Relaxed structures from a DFT study of the Σ65 (740)[001] symmetric tilt grain boundary in fcc Al

They can include metastable forms and reference structures, such as a clean host or a free molecule. Learned potentials proposed many of the starting structures, and made any amorphous part.

One form of the boundary (Al110), relaxed in r2SCAN:
110
Lattice="3.9947 0 0 -1.9973 16.103 0 0 0 28.2064" pbc="T T T"
Al 0 8.664 0.271
Al 1.997 4.2 0.58
Al 1.997 15.865 0.78
Al 0 11.401 0.954
Al 1.997 6.927 1.266
Al 0 2.47 1.586
Al 0 14.14 1.736
Al 1.997 9.647 1.984
Al 0 5.182 2.309
Al 1.997 0.756 2.529
Al 1.997 12.417 2.632
Al 0 7.915 3.026
Al 1.997 3.433 3.361
Al 1.997 15.109 3.528
Al 0 10.647 3.653
Al 1.997 6.199 3.982
Al 0 1.725 4.413
Al 0 13.391 4.482
Al 1.997 8.907 4.75
Al 0 4.377 5.068
Al 1.997 11.664 5.208
Al 0 16.057 5.182
Al 0 7.274 5.846
Al 0 9.979 6.412
Al 1.997 2.508 6.473
Al 1.997 5.497 6.529
Al 1.997 14.182 6.467
Al 1.997 11.371 7.725
Al 0 15.855 7.745
Al 1.997 8.418 7.798
Al 0 4.185 7.874
Al 0 13.149 8.398
Al 0 1.515 8.495
Al 1.997 5.936 9.052
Al 0 10.313 9.193
Al 1.997 14.86 9.374
Al 1.997 3.178 9.57
Al 0 7.673 9.827
Al 1.997 12.145 10.25
Al 1.997 0.503 10.378
Al 0 4.929 10.638
Al 1.997 9.386 10.878
Al 0 13.87 11.152
Al 0 2.207 11.323
Al 1.997 6.696 11.671
Al 0 11.14 11.929
Al 1.997 15.596 12.117
Al 1.997 3.936 12.334
Al 0 8.423 12.624
Al 1.997 12.89 12.938
Al 1.997 1.218 13.106
Al 0 5.687 13.353
Al 1.997 10.163 13.648
Al 0 14.615 13.9
Al 0 2.947 14.064
Al 1.997 7.439 14.374
Al 0 11.903 14.683
Al 0 0.238 14.883
Al 1.997 4.702 15.058
Al 0 9.176 15.369
Al 1.997 13.633 15.689
Al 1.997 1.963 15.839
Al 0 6.455 16.087
Al 1.997 10.921 16.412
Al 0 15.347 16.632
Al 0 3.686 16.735
Al 1.997 8.188 17.129
Al 0 12.67 17.464
Al 0 0.994 17.631
Al 1.997 5.456 17.756
Al 0 9.904 18.085
Al 1.997 14.378 18.517
Al 1.997 2.712 18.586
Al 0 7.196 18.853
Al 1.997 11.726 19.171
Al 1.997 0.046 19.285
Al 0 4.439 19.312
Al 1.997 8.828 19.949
Al 1.997 6.124 20.515
Al 0 1.921 20.57
Al 0 10.606 20.633
Al 0 13.595 20.576
Al 1.997 0.248 21.848
Al 0 4.732 21.828
Al 0 7.685 21.901
Al 1.997 11.918 21.977
Al 1.997 2.954 22.501
Al 1.997 14.588 22.598
Al 0 10.167 23.155
Al 1.997 5.79 23.296
Al 0 1.243 23.477
Al 0 12.925 23.673
Al 1.997 8.429 23.93
Al 0 3.958 24.353
Al 0 15.6 24.481
Al 1.997 11.174 24.741
Al 0 6.717 24.982
Al 1.997 2.233 25.255
Al 1.997 13.896 25.427
Al 0 9.407 25.774
Al 1.997 4.963 26.032
Al 0 0.507 26.22
Al 0 12.167 26.437
Al 1.997 7.68 26.727
Al 0 3.213 27.041
Al 0 14.885 27.209
Al 1.997 10.416 27.456
Al 0 5.94 27.752
Al 1.997 1.488 28.004
Al 1.997 13.156 28.167

One form of the boundary (Al218), relaxed in r2SCAN:
218
Lattice="7.9893 0 0 1.9973 16.103 0 0 0 27.8932" pbc="T T T"
Al 2.988 6.182 0.189
Al 6.997 6.183 0.188
Al 0.997 1.713 0.465
Al 4.994 1.718 0.476
Al 4.993 13.34 0.682
Al 8.987 13.339 0.696
Al 2.996 8.914 0.896
Al 6.989 8.914 0.896
Al 4.994 4.466 1.128
Al 0.998 4.453 1.22
Al 4.998 16.077 1.454
Al 8.981 16.077 1.453
Al 2.994 11.589 1.722
Al 6.991 11.592 1.722
Al 0.998 7.176 1.92
Al 4.992 7.158 1.916
Al 2.971 2.73 2.174
Al 7.012 2.73 2.175
Al 2.996 14.345 2.362
Al 6.988 14.347 2.369
Al 4.994 9.893 2.757
Al 8.985 9.885 2.759
Al 2.977 5.434 2.962
Al 7.006 5.433 2.961
Al 0.997 0.956 3.176
Al 4.992 0.974 3.21
Al 4.989 12.523 3.426
Al 8.989 12.516 3.432
Al 3.013 8.161 3.537
Al 6.972 8.157 3.537
Al 4.991 3.758 3.763
Al 0.996 3.785 4.075
Al 4.995 15.368 4.204
Al 8.983 15.367 4.203
Al 4.99 6.337 4.732
Al 0.998 6.471 4.704
Al 2.919 1.969 4.835
Al 7.063 1.966 4.834
Al 2.995 10.634 4.817
Al 6.989 10.626 4.826
Al 2.994 13.603 4.9
Al 6.989 13.578 4.901
Al 4.991 0.205 6.109
Al 0.996 0.297 6.144
Al 3.016 7.742 6.08
Al 6.969 7.738 6.08
Al 4.991 2.987 6.193
Al 2.84 4.815 6.214
Al 7.144 4.818 6.216
Al 4.986 12.203 6.218
Al 8.993 12.201 6.219
Al 4.993 9.506 6.808
Al 8.985 9.498 6.793
Al 2.995 13.909 7.425
Al 6.988 13.875 7.43
Al 2.81 2.182 7.483
Al 7.174 2.182 7.481
Al 4.991 6.597 7.577
Al 0.999 6.668 7.58
Al 2.992 11.142 7.892
Al 6.992 11.137 7.891
Al 4.996 15.63 8.163
Al 8.984 15.63 8.161
Al 0.997 4.022 8.325
Al 4.993 4.029 8.524
Al 3.002 8.446 8.658
Al 6.983 8.44 8.66
Al 4.987 12.882 8.987
Al 8.991 12.884 8.985
Al 4.993 1.272 9.061
Al 0.997 1.211 9.234
Al 2.984 5.711 9.342
Al 7.002 5.71 9.343
Al 4.994 10.154 9.623
Al 8.986 10.154 9.627
Al 2.997 14.642 10.016
Al 6.99 14.662 10
Al 2.987 2.999 10.166
Al 6.998 2.998 10.165
Al 1 7.442 10.36
Al 4.992 7.432 10.361
Al 2.994 11.879 10.665
Al 6.991 11.887 10.661
Al 3.014 0.272 10.921
Al 6.972 0.272 10.92
Al 0.998 4.724 11.116
Al 4.994 4.742 11.187
Al 2.996 9.17 11.388
Al 6.99 9.171 11.388
Al 4.996 13.631 11.692
Al 8.986 13.634 11.686
Al 0.998 2.011 11.912
Al 4.994 2.009 11.877
Al 2.99 6.452 12.115
Al 6.996 6.454 12.116
Al 4.995 10.899 12.38
Al 8.987 10.906 12.401
Al 2.998 15.385 12.681
Al 6.989 15.382 12.683
Al 2.992 3.747 12.902
Al 6.996 3.747 12.903
Al 4.993 8.185 13.122
Al 8.988 8.184 13.123
Al 2.989 12.645 13.4
Al 6.999 12.646 13.402
Al 2.999 1.016 13.635
Al 6.989 1.016 13.633
Al 1 5.472 13.89
Al 4.994 5.477 13.905
Al 2.99 9.92 14.135
Al 6.998 9.921 14.136
Al 4.993 14.385 14.423
Al 8.99 14.39 14.412
Al 1 2.764 14.643
Al 4.994 2.763 14.628
Al 2.998 7.189 14.843
Al 6.99 7.189 14.842
Al 4.993 11.637 15.075
Al 8.989 11.65 15.167
Al 1.006 0.026 15.399
Al 4.988 0.026 15.4
Al 2.996 4.511 15.669
Al 6.993 4.514 15.669
Al 4.995 8.945 15.863
Al 8.989 8.927 15.867
Al 2.974 13.372 16.122
Al 7.016 13.372 16.121
Al 2.999 1.756 16.315
Al 6.991 1.758 16.308
Al 1.002 6.218 16.705
Al 4.993 6.21 16.703
Al 2.98 10.67 16.908
Al 7.009 10.669 16.909
Al 8.99 15.147 17.122
Al 4.995 15.129 17.156
Al 0.997 3.587 17.378
Al 4.998 3.58 17.373
Al 3.015 7.946 17.484
Al 6.974 7.942 17.483
Al 4.996 12.345 17.71
Al 8.991 12.318 18.021
Al 1.004 0.736 18.149
Al 4.991 0.735 18.15
Al 8.989 9.632 18.651
Al 4.996 9.765 18.679
Al 2.998 2.525 18.847
Al 6.993 2.5 18.847
Al 2.998 5.477 18.773
Al 6.991 5.469 18.764
Al 2.923 14.137 18.781
Al 7.067 14.134 18.782
Al 3.018 8.365 20.027
Al 6.971 8.361 20.026
Al 4.995 13.116 20.139
Al 8.991 15.806 20.091
Al 4.995 15.898 20.055
Al 0.994 3.902 20.165
Al 5.001 3.9 20.165
Al 2.843 11.285 20.163
Al 7.147 11.288 20.161
Al 1.001 6.605 20.739
Al 4.994 6.597 20.755
Al 2.998 2.228 21.377
Al 6.991 2.194 21.371
Al 2.812 13.921 21.427
Al 7.176 13.921 21.429
Al 8.988 9.435 21.527
Al 4.996 9.506 21.523
Al 2.995 4.966 21.837
Al 6.994 4.961 21.838
Al 1.003 0.473 22.107
Al 4.991 0.473 22.11
Al 8.99 12.081 22.272
Al 4.993 12.074 22.471
Al 3.003 7.663 22.607
Al 6.985 7.657 22.605
Al 0.995 3.219 22.931
Al 4.999 3.221 22.934
Al 4.993 14.831 23.008
Al 8.989 14.892 23.181
Al 2.985 10.393 23.289
Al 7.003 10.392 23.288
Al 1 5.949 23.574
Al 4.993 5.949 23.57
Al 2.996 1.441 23.947
Al 6.99 1.461 23.963
Al 2.988 13.105 24.112
Al 7 13.104 24.112
Al 4.995 8.671 24.308
Al 8.987 8.661 24.307
Al 2.995 4.216 24.608
Al 6.993 4.224 24.612
Al 3.014 15.831 24.867
Al 6.973 15.831 24.867
Al 4.993 11.361 25.134
Al 8.989 11.379 25.062
Al 2.997 6.932 25.335
Al 6.991 6.933 25.335
Al 1 2.469 25.633
Al 4.991 2.471 25.639
Al 4.993 14.094 25.824
Al 8.988 14.092 25.859
Al 2.99 9.649 26.062
Al 6.996 9.651 26.062
Al 1 5.197 26.347
Al 4.992 5.204 26.326
Al 2.997 0.721 26.63
Al 6.988 0.718 26.628
Al 2.991 12.356 26.849
Al 6.995 12.356 26.849
Al 0.998 7.919 27.069
Al 4.993 7.918 27.069
Al 2.988 3.457 27.349
Al 6.998 3.458 27.347
Al 2.998 15.087 27.58
Al 6.987 15.087 27.582
Al 8.987 10.631 27.837
Al 4.993 10.626 27.852

One form of the boundary (Al220), relaxed in r2SCAN:
220
Lattice="7.9893 0 0 -1.9973 16.103 0 0 0 28.1516" pbc="T T T"
Al -0.002 8.545 0.275
Al 3.996 8.542 0.282
Al 1.997 4.078 0.582
Al 5.992 4.076 0.583
Al 1.997 15.73 0.781
Al 5.991 15.732 0.782
Al -0.002 11.264 0.959
Al 3.993 11.263 0.961
Al 1.989 6.814 1.262
Al 6 6.814 1.264
Al -0.001 2.343 1.578
Al 3.994 2.341 1.577
Al -0.002 14.005 1.733
Al 3.994 14.002 1.734
Al 1.992 9.515 2.008
Al 5.994 9.514 2.01
Al 0 5.072 2.301
Al 3.993 5.067 2.295
Al 1.996 0.629 2.517
Al 5.99 0.629 2.518
Al 1.994 12.282 2.627
Al 5.99 12.28 2.626
Al 3.992 7.788 3.047
Al -0.002 7.811 3.082
Al 1.993 3.307 3.329
Al 5.991 3.308 3.33
Al 1.995 14.983 3.513
Al 5.99 14.982 3.515
Al -0.002 10.495 3.668
Al 3.991 10.492 3.669
Al 1.994 6.092 3.953
Al 5.992 6.092 3.952
Al -0.004 1.601 4.384
Al 3.991 1.613 4.388
Al -0.004 13.272 4.468
Al 3.99 13.272 4.469
Al 2.075 8.708 4.891
Al 5.907 8.708 4.89
Al -0.003 4.248 5.022
Al 3.991 4.263 5.019
Al 1.997 11.54 5.179
Al 5.983 11.538 5.177
Al 0 15.946 5.156
Al 3.988 15.946 5.156
Al -0.005 7.216 6.017
Al 1.996 2.458 6.442
Al 5.991 2.458 6.44
Al 1.993 5.362 6.441
Al 5.988 5.362 6.441
Al -0.004 9.989 6.41
Al 1.994 14.159 6.442
Al 5.989 14.159 6.44
Al 3.99 9.989 6.473
Al 3.989 7.216 6.865
Al 1.988 11.538 7.705
Al 5.992 11.54 7.703
Al -0.007 15.946 7.726
Al 3.994 15.946 7.726
Al 3.992 4.248 7.86
Al -0.003 4.263 7.863
Al 1.912 8.708 7.992
Al 6.069 8.708 7.992
Al -0.004 13.272 8.414
Al 3.991 13.272 8.414
Al -0.004 1.613 8.494
Al 3.991 1.601 8.499
Al 1.998 6.092 8.93
Al 5.988 6.092 8.929
Al -0.004 10.492 9.214
Al 3.993 10.495 9.214
Al 1.995 14.982 9.367
Al 5.989 14.983 9.37
Al 1.996 3.308 9.553
Al 5.988 3.307 9.553
Al -0.003 7.788 9.836
Al 3.993 7.811 9.8
Al 1.995 12.28 10.256
Al 5.989 12.282 10.256
Al 1.995 0.629 10.365
Al 5.99 0.629 10.366
Al -0.002 5.067 10.588
Al 3.994 5.072 10.582
Al 1.999 9.514 10.872
Al 5.987 9.515 10.875
Al 0 14.002 11.148
Al 3.992 14.005 11.15
Al -0.001 2.341 11.305
Al 3.994 2.343 11.304
Al 2.005 6.814 11.619
Al 5.984 6.814 11.62
Al -0.001 11.263 11.921
Al 3.993 11.264 11.923
Al 1.997 15.732 12.101
Al 5.992 15.73 12.101
Al 1.998 4.076 12.3
Al 5.992 4.078 12.301
Al 0.001 8.542 12.601
Al 3.993 8.545 12.607
Al 1.996 13.017 12.924
Al 5.992 13.018 12.923
Al 1.998 1.353 13.083
Al 5.992 1.353 13.083
Al 0.002 5.82 13.325
Al 3.994 5.82 13.324
Al 1.995 10.283 13.633
Al 5.993 10.283 13.634
Al 3.994 14.75 13.876
Al -0.001 14.75 13.875
Al 0.001 3.086 14.034
Al 3.995 3.085 14.035
Al 1.996 7.561 14.357
Al 5.994 7.558 14.351
Al 0 12.027 14.658
Al 3.995 12.025 14.658
Al 0.001 0.371 14.857
Al 3.995 0.373 14.857
Al 1.999 4.84 15.037
Al 5.994 4.839 15.035
Al -0.008 9.289 15.34
Al 4.003 9.289 15.338
Al 1.998 13.762 15.653
Al 5.993 13.76 15.654
Al 1.998 2.101 15.81
Al 5.994 2.098 15.809
Al -0.002 6.589 16.086
Al 4 6.588 16.083
Al 1.999 11.036 16.37
Al 5.992 11.031 16.376
Al 0.002 15.474 16.594
Al 3.996 15.474 16.593
Al 0.002 3.823 16.702
Al 3.998 3.821 16.703
Al 2 8.315 17.123
Al 5.994 8.292 17.158
Al 0.001 12.795 17.405
Al 3.999 12.796 17.405
Al 0.002 1.121 17.591
Al 3.997 1.12 17.588
Al 2.001 5.611 17.744
Al 5.994 5.608 17.744
Al 0 10.011 18.028
Al 3.998 10.011 18.029
Al 2.002 2.831 18.545
Al 5.996 2.831 18.544
Al 2.001 14.49 18.464
Al 5.996 14.502 18.459
Al 0.085 7.395 18.966
Al 3.917 7.395 18.967
Al 2.001 11.84 19.095
Al 5.995 11.855 19.098
Al 2.004 0.157 19.232
Al 5.992 0.157 19.232
Al 0.009 4.565 19.253
Al 3.995 4.563 19.255
Al 5.997 8.887 20.093
Al 0.003 1.944 20.516
Al 3.998 1.944 20.518
Al 2.002 6.114 20.549
Al 5.996 6.114 20.485
Al 0.004 10.741 20.517
Al 3.999 10.741 20.517
Al 0.001 13.645 20.516
Al 3.996 13.645 20.518
Al 2.003 8.887 20.941
Al 1.998 0.157 21.802
Al 5.999 0.157 21.802
Al 0 4.563 21.779
Al 4.004 4.565 21.781
Al 5.995 11.84 21.939
Al 2 11.855 21.936
Al -0.077 7.395 22.067
Al 4.08 7.395 22.068
Al 2.001 2.831 22.49
Al 5.996 2.831 22.489
Al 2.001 14.502 22.575
Al 5.996 14.49 22.57
Al 0.004 10.011 23.005
Al 3.994 10.011 23.006
Al 1.999 5.608 23.29
Al 5.996 5.611 23.29
Al 0.003 1.12 23.446
Al 3.997 1.121 23.443
Al 0.004 12.796 23.629
Al 3.996 12.795 23.629
Al 1.999 8.292 23.876
Al 5.995 8.315 23.911
Al 0.003 3.821 24.331
Al 3.997 3.823 24.332
Al 0.002 15.474 24.441
Al 3.997 15.474 24.44
Al 1.998 11.031 24.658
Al 5.994 11.036 24.664
Al 3.993 6.589 24.948
Al 0.005 6.588 24.951
Al 2 2.098 25.225
Al 5.992 2.101 25.224
Al 1.998 13.76 25.38
Al 5.993 13.762 25.381
Al 0.008 9.289 25.696
Al 3.987 9.289 25.694
Al 1.999 4.839 25.999
Al 5.993 4.84 25.997
Al 0 0.373 26.177
Al 3.995 0.371 26.177
Al 0 12.025 26.376
Al 3.994 12.027 26.376
Al 1.999 7.558 26.683
Al 5.991 7.561 26.677
Al 0 3.085 26.999
Al 3.996 3.086 27
Al 0 14.75 27.158
Al 3.994 14.75 27.159
Al 1.998 10.283 27.4
Al 5.99 10.283 27.401
Al -0.001 5.82 27.71
Al 3.997 5.82 27.709
Al 1.998 1.353 27.951
Al 5.993 1.353 27.951
Al 1.997 13.018 28.111
Al 5.991 13.017 28.11

One form of the boundary (Al110), relaxed in r2SCAN:
110
Lattice="3.9947 0 0 -1.9973 16.103 0 0 0 28.1814" pbc="T T T"
Al 1.997 8.907 0.088
Al 0 4.489 0.197
Al 1.997 0 0.554
Al 1.997 11.614 0.911
Al 0 7.196 1.021
Al 1.997 2.759 1.174
Al 1.997 14.338 1.636
Al 0 9.894 1.892
Al 1.997 5.469 1.974
Al 0 0.989 2.203
Al 0 12.6 2.68
Al 1.997 8.178 2.832
Al 0 3.742 2.93
Al 0 15.32 3.3
Al 1.997 10.894 3.646
Al 0 6.47 3.719
Al 1.997 2.015 3.826
Al 1.997 13.579 4.429
Al 0 9.149 4.645
Al 1.997 4.714 4.693
Al 0 0.206 4.89
Al 0 11.886 5.513
Al 0 3.004 5.646
Al 1.997 7.432 5.592
Al 0 14.528 6.158
Al 1.997 1.281 6.35
Al 0 5.667 6.324
Al 1.997 10.116 6.307
Al 1.997 3.901 7.6
Al 0 8.297 7.6
Al 1.997 12.778 7.6
Al 1.997 15.802 7.6
Al 1.997 1.281 8.85
Al 0 5.667 8.875
Al 1.997 10.116 8.892
Al 0 14.528 9.041
Al 0 3.004 9.553
Al 1.997 7.432 9.607
Al 0 11.886 9.686
Al 0 0.206 10.309
Al 1.997 4.714 10.506
Al 0 9.149 10.554
Al 1.997 13.579 10.771
Al 1.997 2.015 11.373
Al 0 6.47 11.481
Al 1.997 10.894 11.553
Al 0 15.32 11.899
Al 0 3.742 12.269
Al 1.997 8.178 12.367
Al 0 12.6 12.52
Al 0 0.989 12.996
Al 1.997 5.469 13.225
Al 0 9.894 13.307
Al 1.997 14.338 13.563
Al 1.997 2.759 14.025
Al 0 7.196 14.178
Al 1.997 11.614 14.288
Al 1.997 0 14.645
Al 0 4.489 15.002
Al 1.997 8.907 15.112
Al 0 13.344 15.265
Al 0 1.765 15.727
Al 1.997 6.209 15.983
Al 0 10.634 16.065
Al 1.997 15.114 16.294
Al 1.997 3.503 16.77
Al 0 7.925 16.923
Al 1.997 12.361 17.021
Al 1.997 0.783 17.391
Al 0 5.209 17.737
Al 1.997 9.633 17.809
Al 0 14.088 17.917
Al 0 2.524 18.519
Al 1.997 6.954 18.736
Al 0 11.389 18.784
Al 1.997 15.897 18.98
Al 1.997 4.217 19.604
Al 0 8.671 19.683
Al 1.997 13.099 19.737
Al 1.997 1.575 20.249
Al 0 5.987 20.398
Al 1.997 10.436 20.415
Al 0 14.822 20.44
Al 0 0.301 21.69
Al 0 3.325 21.69
Al 1.997 7.806 21.69
Al 0 12.202 21.69
Al 0 14.822 22.94
Al 0 5.987 22.983
Al 1.997 10.436 22.966
Al 1.997 1.575 23.132
Al 1.997 13.099 23.643
Al 0 8.671 23.697
Al 1.997 4.217 23.777
Al 1.997 15.897 24.4
Al 1.997 6.954 24.644
Al 0 11.389 24.597
Al 0 2.524 24.861
Al 0 14.088 25.464
Al 0 5.209 25.644
Al 1.997 9.633 25.571
Al 1.997 0.783 25.989
Al 1.997 12.361 26.359
Al 0 7.925 26.458
Al 1.997 3.503 26.61
Al 1.997 15.114 27.086
Al 0 10.634 27.315
Al 1.997 6.209 27.398
Al 0 1.765 27.654
Al 0 13.344 28.116

One form of the boundary (Al108), relaxed in r2SCAN:
108
Lattice="3.9947 0 0 -1.9973 16.103 0 0 0 27.7029" pbc="T T T"
Al 2.996 6.433 0.287
Al 0.999 2.002 0.501
Al 0.999 13.628 0.652
Al -0.999 9.166 0.967
Al 0.999 4.711 1.291
Al 2.996 0.268 1.45
Al -0.999 11.881 1.675
Al 0.999 7.423 2.016
Al 2.996 2.999 2.239
Al -0.999 14.65 2.339
Al 0.999 10.154 2.718
Al 2.996 5.674 3.071
Al 0.999 1.243 3.24
Al 0.999 12.884 3.352
Al -0.999 8.441 3.686
Al 0.999 3.971 4.124
Al 0.999 15.625 4.194
Al -0.999 11.146 4.444
Al 0.999 6.623 4.782
Al 2.996 2.2 4.882
Al -0.999 13.9 4.909
Al 0.999 9.517 5.543
Al 0.999 12.216 6.108
Al 0.999 0.32 6.157
Al 2.996 4.757 6.182
Al 2.996 7.752 6.245
Al 2.996 1.998 7.44
Al -0.999 13.587 7.422
Al -0.999 10.646 7.502
Al 0.999 6.44 7.592
Al 0.999 15.377 8.065
Al 0.999 3.766 8.193
Al -0.999 8.177 8.776
Al 0.999 12.533 8.891
Al 0.999 0.99 9.049
Al 2.996 5.425 9.283
Al 0.999 9.903 9.552
Al -0.999 14.368 9.93
Al 2.996 2.75 10.063
Al 0.999 7.174 10.367
Al -0.999 11.606 10.591
Al 0.999 16.094 10.813
Al 0.999 4.457 11.032
Al -0.999 8.93 11.409
Al 0.999 13.355 11.615
Al 0.999 1.729 11.775
Al 2.996 6.183 12.067
Al 0.999 10.646 12.366
Al -0.999 15.1 12.593
Al 2.996 3.466 12.784
Al 0.999 7.929 13.108
Al -0.999 12.369 13.357
Al 2.996 0.727 13.528
Al 0.999 5.203 13.798
Al -0.999 9.67 14.139
Al 0.999 14.101 14.353
Al 0.999 2.475 14.503
Al 2.996 6.937 14.818
Al 0.999 11.392 15.142
Al -0.999 15.835 15.302
Al 2.996 4.222 15.526
Al 0.999 8.68 15.867
Al -0.999 13.104 16.091
Al 2.996 1.453 16.19
Al 0.999 5.949 16.569
Al -0.999 10.429 16.922
Al 0.999 14.86 17.092
Al 0.999 3.219 17.203
Al 2.996 7.662 17.537
Al 0.999 0.478 18.045
Al 0.999 12.132 17.975
Al 2.996 4.957 18.296
Al 0.999 9.48 18.633
Al -0.999 13.903 18.734
Al 2.996 2.203 18.76
Al 0.999 6.586 19.395
Al 0.999 3.887 19.959
Al -0.999 11.346 20.034
Al 0.999 15.783 20.009
Al -0.999 8.351 20.096
Al 2.996 2.516 21.273
Al -0.999 14.105 21.291
Al 2.996 5.457 21.353
Al 0.999 9.663 21.443
Al 0.999 0.726 21.916
Al 0.999 12.337 22.045
Al 2.996 7.926 22.628
Al 0.999 3.57 22.742
Al 0.999 15.113 22.9
Al -0.999 10.678 23.134
Al 0.999 6.2 23.403
Al 2.996 1.735 23.782
Al -0.999 13.353 23.915
Al 0.999 8.929 24.219
Al 2.996 4.497 24.442
Al 0.999 0.009 24.665
Al 0.999 11.646 24.884
Al 2.996 7.173 25.261
Al 0.999 2.748 25.467
Al 0.999 14.374 25.627
Al -0.999 9.92 25.919
Al 0.999 5.457 26.217
Al 2.996 1.003 26.445
Al -0.999 12.637 26.636
Al 0.999 8.174 26.959
Al 2.996 3.734 27.208
Al -0.999 15.376 27.379
Al 0.999 10.9 27.649
